Relaxed structures: Ir(001) on Sr-ended SrHfO3(010) (orthorhombic perovskite structure)

The metal film is strained to fit the substrate, and the learned potential PET-MAD placed it. DFT then relaxed the substrate's upper half and the film's two nearest planes, with the rest of the film rigid.

The substrate's slab alone (8 Hf, 24 O and 8 Sr atoms), relaxed in r2SCAN+rVV10:
40
Lattice="5.7537 5.781 0 -5.7537 5.781 0 0 0 25.3794" pbc="T T F"
O 1.328 4.439 5.5
O -4.205 7.33 5.503
O 1.549 7.33 5.503
O 1.328 10.22 5.5
Hf 0.057 2.867 5.801
Hf -2.933 5.758 5.801
Hf 2.821 5.758 5.801
Hf 0.057 8.648 5.801
O -1.362 1.368 6.042
O -1.515 4.258 6.043
O 4.238 4.258 6.043
O -1.362 7.149 6.042
O 0.405 2.977 7.725
Sr -0.032 5.629 7.725
O -3.282 5.868 7.725
O 2.471 5.868 7.725
Sr -2.844 8.519 7.725
Sr 2.909 8.519 7.725
O 0.405 8.758 7.725
Sr -0.032 11.41 7.725
O -1.185 1.202 9.551
O -1.688 4.093 9.552
O 4.065 4.093 9.552
O -1.185 6.983 9.551
Hf 0.018 2.92 9.819
Hf -2.892 5.809 9.82
Hf 2.862 5.809 9.82
Hf 0.018 8.701 9.819
O 1.714 1.733 10.037
O -4.587 4.623 10.038
O 1.167 4.623 10.038
O 1.714 7.514 10.037
Sr -0.117 0.222 11.659
Sr -2.758 3.112 11.659
Sr 2.996 3.112 11.659
Sr -0.117 6.003 11.659
O -0.337 2.755 11.81
O -2.534 5.645 11.81
O 3.22 5.645 11.81
O -0.337 8.536 11.81

The strained film alone (36 Ir atoms), relaxed in r2SCAN+rVV10:
36
Lattice="5.7537 5.781 0 -5.7537 5.781 0 0 0 25.3794" pbc="T T F"
Ir 0.193 1.387 14.024
Ir -1.725 3.314 14.024
Ir 2.111 3.314 14.024
Ir -3.642 5.241 14.024
Ir 0.193 5.241 14.024
Ir 4.029 5.241 14.024
Ir -1.725 7.168 14.024
Ir 2.111 7.168 14.024
Ir 0.193 9.095 14.024
Ir 0.194 3.314 15.835
Ir -1.724 5.241 15.835
Ir 2.112 5.241 15.835
Ir -3.642 7.168 15.835
Ir 0.194 7.168 15.835
Ir 4.03 7.168 15.835
Ir -1.724 9.095 15.835
Ir 2.112 9.095 15.835
Ir 0.194 11.022 15.835
Ir 0.195 1.388 17.765
Ir -1.723 3.315 17.765
Ir 2.113 3.315 17.765
Ir -3.641 5.242 17.765
Ir 0.195 5.242 17.765
Ir 4.031 5.242 17.765
Ir -1.723 7.169 17.765
Ir 2.113 7.169 17.765
Ir 0.195 9.096 17.765
Ir 0.195 3.315 19.682
Ir -1.723 5.242 19.682
Ir 2.113 5.242 19.682
Ir -3.641 7.169 19.682
Ir 0.195 7.169 19.682
Ir 4.031 7.169 19.682
Ir -1.723 9.096 19.682
Ir 2.113 9.096 19.682
Ir 0.195 11.023 19.682
